Relaxed structures: Im-3m Li(110) on P213 PtAl(110)

12 cells of Li(110) on 3 of PtAl(110), with [1-1-2] along [1-11]; the film is strained by −0.9% and −0.9% in the plane and +0.5% along its normal. The learned potential PET-MAD placed the film on the substrate, for up to three pairs of terminations. DFT then relaxed up to 6 Å on each side of the interface, with the rest of the substrate held and the rest of the film rigid, and the same atoms of each slab alone.

The interface (Al48Li60Pt48), relaxed in r2SCAN+rVV10:
156
Lattice="4.8691 6.886 0 -9.7383 6.886 0 0 0 38.4" pbc="T T F"
Al 0.176 1.624 7.317
Al -4.693 8.51 7.317
Al 0.176 8.51 7.317
Al -6.871 6.818 7.637
Al -2.001 6.818 7.637
Al 2.868 6.818 7.637
Pt -4.418 6.193 8.106
Pt 0.451 6.193 8.106
Pt -4.418 13.079 8.106
Al -2.97 4.099 8.238
Al 1.899 4.099 8.238
Al -2.97 10.985 8.238
Pt -0.57 3.482 8.676
Pt -5.439 10.368 8.676
Pt -0.57 10.368 8.676
Pt -7.781 8.639 9.197
Pt -2.912 8.639 9.197
Pt 1.957 8.639 9.197
Al -0.487 1.108 9.942
Pt -6.836 5.826 9.949
Pt -1.967 5.826 9.949
Pt 2.902 5.826 9.949
Al -5.356 7.994 9.942
Al -0.487 7.994 9.942
Al -4.431 5.159 10.551
Al 0.438 5.159 10.551
Al -4.431 12.045 10.551
Al -1.949 3.44 10.946
Al -6.818 10.326 10.946
Al -1.949 10.326 10.946
Pt 0.471 2.801 11.611
Al -7.783 7.542 11.627
Al -2.914 7.542 11.627
Al 1.956 7.542 11.627
Pt -4.398 9.687 11.611
Pt 0.471 9.687 11.611
Pt -5.335 6.896 12.282
Pt -0.466 6.896 12.282
Pt 4.403 6.896 12.282
Pt -2.897 5.165 12.677
Pt 1.972 5.165 12.677
Pt -2.897 12.05 12.677
Pt -1.972 2.376 13.331
Al -5.327 4.516 13.331
Al -0.458 4.516 13.331
Pt -6.841 9.262 13.331
Pt -1.972 9.262 13.331
Al -5.327 11.402 13.331
Al 0.458 1.722 13.979
Al -4.411 8.607 13.979
Al 0.458 8.607 13.979
Al -6.846 6.886 14.404
Al -1.976 6.886 14.404
Al 2.893 6.886 14.404
Al 1.966 4.082 15.039
Pt -4.405 6.234 15.044
Pt 0.458 6.239 15.029
Pt -4.399 13.116 15.035
Al -2.896 4.09 15.057
Al -2.888 10.969 15.059
Pt -0.466 3.433 15.673
Pt -5.324 10.323 15.658
Pt -0.458 10.333 15.69
Pt -7.783 8.581 16.124
Pt -2.893 8.594 16.132
Pt 1.957 8.599 16.129
Pt 2.9 5.821 16.724
Al -0.479 1.066 16.769
Pt -6.84 5.822 16.765
Pt -1.98 5.819 16.763
Al -5.339 7.95 16.764
Al -0.474 7.973 16.769
Al -4.412 5.18 17.426
Al 0.447 5.18 17.366
Al -4.406 12.08 17.401
Al -1.976 3.419 17.839
Al -6.846 10.311 17.764
Al -1.958 10.319 17.868
Pt 0.483 2.758 18.407
Pt -4.375 9.669 18.363
Al 1.985 7.544 18.549
Pt 0.493 9.672 18.472
Al -7.784 7.504 18.599
Al -2.879 7.528 18.631
Pt -0.433 6.915 19.113
Pt -5.345 6.895 19.171
Pt 4.36 6.897 19.186
Pt 1.906 5.113 19.422
Pt -2.937 5.143 19.538
Pt -2.959 12.049 19.54
Al -0.508 4.522 20.025
Al -5.389 11.39 19.969
Al -5.386 4.52 20.122
Pt -6.74 9.326 20.108
Pt -1.831 2.374 20.202
Pt -1.822 9.25 20.233
Li -4.26 8.864 20.736
Li 0.59 1.921 20.84
Li 0.553 8.837 20.97
Li 2.326 6.899 21.188
Li -6.83 6.999 21.348
Li -1.411 6.777 21.393
Li -4.023 6.564 21.472
Li 1.638 4.22 21.729
Li -4.651 13.225 21.671
Li -2.784 4.082 21.826
Li -2.961 10.996 21.783
Li -5.905 9.886 22.39
Li -1.258 1.6 23.108
Li -1.921 8.806 23.18
Li -5.689 4.724 23.603
Li -0.439 4.256 23.765
Li 0.54 6.947 23.874
Li -7.922 9.11 23.93
Li 3.15 5.37 24.031
Li -5.227 7.653 24.035
Li -3.572 2.828 24.113
Li -2.76 5.999 24.145
Li -8.275 6.296 24.146
Li -4.138 10.397 24.286
Li 0.551 1.85 26.365
Li -1.883 3.572 26.365
Li 1.363 4.72 26.365
Li -4.318 5.293 26.365
Li -1.072 6.441 26.365
Li -6.753 7.015 26.365
Li 2.174 7.589 26.365
Li -3.506 8.162 26.365
Li -0.26 9.31 26.365
Li -5.941 9.884 26.365
Li -2.695 11.032 26.365
Li -5.13 12.753 26.365
Li -1.067 1.268 28.789
Li -3.502 2.989 28.789
Li -0.256 4.137 28.789
Li -5.936 4.711 28.789
Li 2.991 5.284 28.789
Li -2.69 5.858 28.789
Li -8.371 6.432 28.789
Li 0.556 7.006 28.789
Li -5.125 7.58 28.789
Li -1.879 8.727 28.789
Li -7.559 9.301 28.789
Li -4.313 10.449 28.789
Li 0.553 1.851 31.159
Li -1.882 3.572 31.159
Li 1.364 4.72 31.159
Li -4.317 5.294 31.159
Li -1.07 6.441 31.159
Li -6.751 7.015 31.159
Li 2.176 7.589 31.159
Li -3.505 8.163 31.159
Li -0.259 9.311 31.159
Li -5.939 9.884 31.159
Li -2.693 11.032 31.159
Li -5.128 12.754 31.159

The strained slab of Im-3m Li(110) alone (Li60), relaxed in r2SCAN+rVV10:
60
Lattice="4.8691 6.886 0 -9.7383 6.886 0 0 0 23.04" pbc="T T F"
Li 0.55 1.855 6.729
Li -1.885 3.576 6.729
Li 1.361 4.724 6.729
Li -4.319 5.298 6.729
Li -1.073 6.445 6.729
Li -6.754 7.019 6.729
Li 2.173 7.593 6.729
Li -3.508 8.167 6.729
Li -0.262 9.315 6.729
Li -5.942 9.888 6.729
Li -2.696 11.036 6.729
Li -5.131 12.758 6.729
Li -1.071 1.274 9.097
Li -3.505 2.996 9.097
Li -0.259 4.144 9.097
Li -5.94 4.717 9.097
Li 2.987 5.291 9.097
Li -2.694 5.865 9.097
Li -8.374 6.439 9.097
Li 0.552 7.013 9.097
Li -5.128 7.586 9.097
Li -1.882 8.734 9.097
Li -7.563 9.308 9.097
Li -4.317 10.456 9.097
Li 0.549 1.853 11.517
Li -1.886 3.574 11.517
Li 1.361 4.722 11.517
Li -4.32 5.296 11.517
Li -1.074 6.444 11.517
Li -6.755 7.018 11.517
Li 2.172 7.591 11.517
Li -3.509 8.165 11.517
Li -0.262 9.313 11.517
Li -5.943 9.887 11.517
Li -2.697 11.034 11.517
Li -5.132 12.756 11.517
Li -1.069 1.27 13.941
Li -3.504 2.992 13.941
Li -0.258 4.139 13.941
Li -5.938 4.713 13.941
Li 2.988 5.287 13.941
Li -2.692 5.861 13.941
Li -8.373 6.435 13.941
Li 0.554 7.008 13.941
Li -5.127 7.582 13.941
Li -1.881 8.73 13.941
Li -7.561 9.304 13.941
Li -4.315 10.451 13.941
Li 0.55 1.853 16.311
Li -1.884 3.575 16.311
Li 1.362 4.723 16.311
Li -4.319 5.296 16.311
Li -1.073 6.444 16.311
Li -6.753 7.018 16.311
Li 2.174 7.592 16.311
Li -3.507 8.165 16.311
Li -0.261 9.313 16.311
Li -5.942 9.887 16.311
Li -2.696 11.035 16.311
Li -5.13 12.756 16.311

The interface (Al48Li60Pt48), relaxed in r2SCAN+rVV10:
156
Lattice="4.8691 6.886 0 -9.7383 6.886 0 0 0 38.4" pbc="T T F"
Pt -2.84 5.032 7.313
Pt 2.029 5.032 7.313
Pt -2.84 11.918 7.313
Al -5.292 4.476 7.744
Al -0.423 4.476 7.744
Al -5.292 11.361 7.744
Pt -1.963 2.414 7.862
Pt -6.832 9.3 7.862
Pt -1.963 9.3 7.862
Al 0.444 1.681 8.31
Al -4.425 8.567 8.31
Al 0.444 8.567 8.31
Al -6.82 6.925 8.653
Al -1.951 6.926 8.653
Al 2.919 6.925 8.653
Pt -4.443 6.256 9.383
Pt 0.426 6.256 9.383
Pt -4.443 13.142 9.383
Al -2.893 4.077 9.54
Al 1.976 4.077 9.54
Al -2.893 10.963 9.54
Pt -0.428 3.443 10.176
Pt -5.297 10.329 10.176
Pt -0.428 10.329 10.176
Pt -7.788 8.584 10.539
Pt -2.919 8.584 10.539
Pt 1.951 8.584 10.539
Pt -6.843 5.829 11.141
Pt -1.973 5.829 11.141
Pt 2.896 5.829 11.141
Al -0.478 1.06 11.155
Al -5.347 7.946 11.155
Al -0.478 7.946 11.155
Al -4.397 5.186 11.826
Al 0.472 5.186 11.826
Al -4.397 12.072 11.826
Al -1.974 3.44 12.248
Al -6.843 10.326 12.248
Al -1.974 10.326 12.248
Pt 0.462 2.789 12.893
Al -7.762 7.534 12.893
Al -2.893 7.534 12.893
Al 1.976 7.534 12.893
Pt -4.407 9.675 12.893
Pt 0.462 9.675 12.893
Pt -5.332 6.886 13.546
Pt -0.463 6.886 13.546
Pt 4.407 6.886 13.546
Pt -2.897 5.165 13.96
Pt 1.972 5.165 13.96
Pt -2.897 12.05 13.96
Pt -1.972 2.376 14.614
Al -5.327 4.516 14.614
Al -0.458 4.516 14.614
Pt -6.841 9.262 14.614
Pt -1.972 9.262 14.614
Al -5.327 11.402 14.614
Al 0.444 8.598 15.249
Al 0.452 1.704 15.251
Al -4.424 8.598 15.252
Al -6.841 6.871 15.69
Al -1.976 6.878 15.68
Al 2.899 6.871 15.683
Al -2.902 4.099 16.325
Al 1.973 4.092 16.335
Pt 0.452 6.223 16.349
Al -2.895 10.986 16.34
Pt -4.422 6.225 16.356
Pt -4.415 13.106 16.361
Pt -0.445 3.433 16.946
Pt -5.315 10.329 16.968
Pt -0.45 10.328 16.965
Pt -2.92 8.609 17.346
Pt 1.952 8.604 17.334
Pt -7.779 8.6 17.351
Al -0.483 1.075 18.085
Pt -6.872 5.794 18.093
Pt -2.005 5.803 18.064
Pt 2.869 5.79 18.078
Al -5.352 7.979 18.094
Al -0.484 7.975 18.085
Al -4.427 5.165 18.801
Al 0.442 5.162 18.78
Al -4.431 12.052 18.819
Al -1.96 3.452 19.029
Al -6.823 10.322 19.081
Al -1.957 10.315 19.081
Pt 0.53 2.8 19.73
Al -7.856 7.496 19.715
Al -2.978 7.505 19.676
Al 1.885 7.506 19.666
Pt -4.333 9.695 19.799
Pt 0.552 9.693 19.762
Pt -5.418 6.905 20.432
Pt -0.54 6.872 20.425
Pt 4.292 6.922 20.449
Li -2.651 5.296 20.984
Li 2.15 5.346 20.97
Li -2.706 12.161 21.015
Li -1.69 2.351 21.344
Li -0.127 4.485 21.439
Li -1.543 9.128 21.439
Li -5.022 4.528 21.485
Li -6.493 9.174 21.454
Li -5.108 11.445 21.481
Li 0.873 8.29 21.948
Li 0.746 1.554 21.971
Li -3.95 8.284 21.999
Li -5.992 6.954 23.222
Li -0.319 6.449 23.393
Li 3.255 7.37 23.406
Li -3.327 5.731 23.829
Li -4.103 12.991 23.769
Li 2.333 4.746 23.869
Li -1.765 11.175 23.988
Li -4.007 2.903 24.093
Li -0.888 3.526 24.059
Li -4.819 10.011 24.058
Li -2.158 8.38 24.188
Li -7.945 8.939 24.308
Li 0.036 1.484 26.357
Li -2.399 3.205 26.357
Li 0.847 4.353 26.357
Li -4.833 4.927 26.357
Li -1.587 6.074 26.357
Li -7.268 6.648 26.357
Li 1.659 7.222 26.357
Li -4.022 7.796 26.357
Li -0.776 8.944 26.357
Li -6.456 9.517 26.357
Li -3.21 10.665 26.357
Li -5.645 12.386 26.357
Li -0.771 3.77 28.782
Li 2.475 4.918 28.782
Li -3.205 5.492 28.782
Li 0.041 6.639 28.782
Li -5.64 7.213 28.782
Li 3.287 7.787 28.782
Li -2.394 8.361 28.782
Li -8.075 8.934 28.782
Li 0.852 9.508 28.782
Li -4.829 10.082 28.782
Li -1.582 11.23 28.782
Li -4.017 12.951 28.782
Li 0.037 1.484 31.151
Li -2.397 3.205 31.151
Li 0.849 4.353 31.151
Li -4.832 4.927 31.151
Li -1.586 6.075 31.151
Li -7.266 6.649 31.151
Li 1.66 7.222 31.151
Li -4.02 7.796 31.151
Li -0.774 8.944 31.151
Li -6.455 9.518 31.151
Li -3.209 10.665 31.151
Li -5.643 12.387 31.151

The interface (Al48Li60Pt48), relaxed in r2SCAN+rVV10:
156
Lattice="4.8691 6.886 0 -9.7383 6.886 0 0 0 38.4" pbc="T T F"
Al -6.765 6.801 7.169
Al -1.896 6.801 7.169
Al 2.973 6.801 7.169
Al -2.942 4.067 7.718
Al 1.927 4.067 7.718
Pt -4.327 6.176 7.694
Pt 0.542 6.176 7.694
Al -2.942 10.953 7.718
Pt -4.327 13.062 7.694
Pt -0.538 3.518 8.313
Pt -5.407 10.404 8.313
Pt -0.538 10.404 8.313
Pt -7.771 8.619 8.566
Pt -2.902 8.619 8.566
Pt 1.967 8.619 8.566
Al -0.438 1.143 9.223
Al -5.307 8.029 9.223
Al -0.438 8.029 9.223
Pt -6.83 5.836 9.478
Pt -1.961 5.836 9.478
Pt 2.909 5.836 9.478
Al -4.416 5.156 10.032
Al 0.453 5.156 10.032
Al -4.416 12.042 10.032
Al -1.966 3.401 10.403
Al -6.835 10.287 10.403
Al -1.966 10.287 10.403
Al -7.782 7.553 11.05
Al -2.913 7.553 11.05
Al 1.956 7.553 11.05
Pt 0.482 2.771 11.075
Pt -4.387 9.657 11.075
Pt 0.483 9.657 11.075
Pt -5.337 6.901 11.722
Pt -0.467 6.901 11.722
Pt 4.402 6.901 11.722
Pt -2.905 5.157 12.152
Pt 1.965 5.157 12.152
Pt -2.905 12.043 12.152
Pt -1.972 2.376 12.78
Al -5.327 4.516 12.78
Al -0.458 4.516 12.78
Pt -6.841 9.262 12.78
Pt -1.972 9.262 12.78
Al -5.327 11.402 12.78
Al 0.458 1.722 13.428
Al -4.411 8.607 13.428
Al 0.458 8.607 13.428
Al -6.846 6.886 13.854
Al -1.976 6.886 13.854
Al 2.893 6.886 13.854
Al -2.893 4.091 14.502
Al 1.976 4.091 14.502
Pt -4.407 6.232 14.502
Pt 0.462 6.232 14.502
Al -2.893 10.977 14.502
Pt -4.407 13.118 14.502
Pt -0.455 3.434 15.129
Pt -5.339 10.326 15.134
Pt -0.465 10.315 15.13
Pt -7.777 8.595 15.582
Pt -2.907 8.599 15.567
Pt 1.96 8.592 15.577
Al -0.474 1.064 16.22
Pt -6.837 5.838 16.239
Pt -1.94 5.823 16.214
Pt 2.908 5.832 16.232
Al -0.474 7.948 16.223
Al -5.35 7.962 16.203
Al -4.407 5.169 16.825
Al 0.468 5.188 16.866
Al -4.407 12.075 16.87
Al -1.982 3.436 17.236
Al -2.003 10.359 17.239
Al -6.857 10.339 17.285
Pt 0.48 2.774 17.847
Pt 0.465 9.645 17.846
Pt -4.407 9.672 17.837
Al -2.862 7.491 17.958
Al 1.985 7.495 18.023
Al -7.727 7.505 18.054
Pt -5.28 6.894 18.619
Pt -0.457 6.886 18.734
Pt 4.397 6.873 18.693
Pt -2.989 5.108 18.923
Pt 1.886 5.144 19.009
Pt -2.977 12.045 19.033
Al -5.402 4.54 19.503
Al -0.531 4.519 19.52
Al -5.402 11.385 19.535
Pt -1.968 2.455 19.639
Pt -1.925 9.282 19.577
Pt -6.759 9.272 19.756
Al 0.489 1.816 20.143
Al -4.31 8.684 20.163
Al 0.507 8.726 20.234
Li -2.421 6.833 20.686
Li -6.451 6.786 20.901
Li 2.741 6.991 20.85
Li -3.272 4.232 21.318
Li -4.409 13.13 21.334
Li 1.882 4.174 21.364
Li -2.877 10.972 21.35
Li 0.064 6.259 21.555
Li -0.975 2.917 22.058
Li -1.472 8.966 22.086
Li -5.496 9.893 22.161
Li -7.823 8.552 22.327
Li 1.489 8.864 23.205
Li -4.116 7.06 23.356
Li -5.186 4.24 23.991
Li -7.687 5.876 24.034
Li -0.394 0.789 24.075
Li -1.824 4.951 24.058
Li 1.54 6.176 24.116
Li -5.777 11.627 24.179
Li 0.859 3.494 24.267
Li -3.351 9.783 24.265
Li -0.983 7.68 24.374
Li -6.433 8.511 24.539
Li -0.931 2.848 26.579
Li 2.316 3.996 26.579
Li -3.365 4.57 26.579
Li -0.119 5.718 26.579
Li -5.8 6.291 26.579
Li 3.127 6.865 26.579
Li -2.553 7.439 26.579
Li -8.234 8.013 26.579
Li 0.693 8.587 26.579
Li -4.988 9.16 26.579
Li -1.742 10.308 26.579
Li -4.176 12.03 26.579
Li -0.114 0.544 29.004
Li -2.549 2.266 29.004
Li 0.697 3.413 29.004
Li -4.983 3.987 29.004
Li -1.737 5.135 29.004
Li -7.418 5.709 29.004
Li 1.509 6.282 29.004
Li -4.172 6.856 29.004
Li -0.926 8.004 29.004
Li -6.606 8.578 29.004
Li -3.36 9.725 29.004
Li -5.795 11.447 29.004
Li -0.929 2.849 31.374
Li 2.317 3.996 31.374
Li -3.364 4.57 31.374
Li -0.117 5.718 31.374
Li -5.798 6.292 31.374
Li 3.129 6.865 31.374
Li -2.552 7.439 31.374
Li -8.233 8.013 31.374
Li 0.694 8.587 31.374
Li -4.987 9.161 31.374
Li -1.74 10.309 31.374
Li -4.175 12.03 31.374
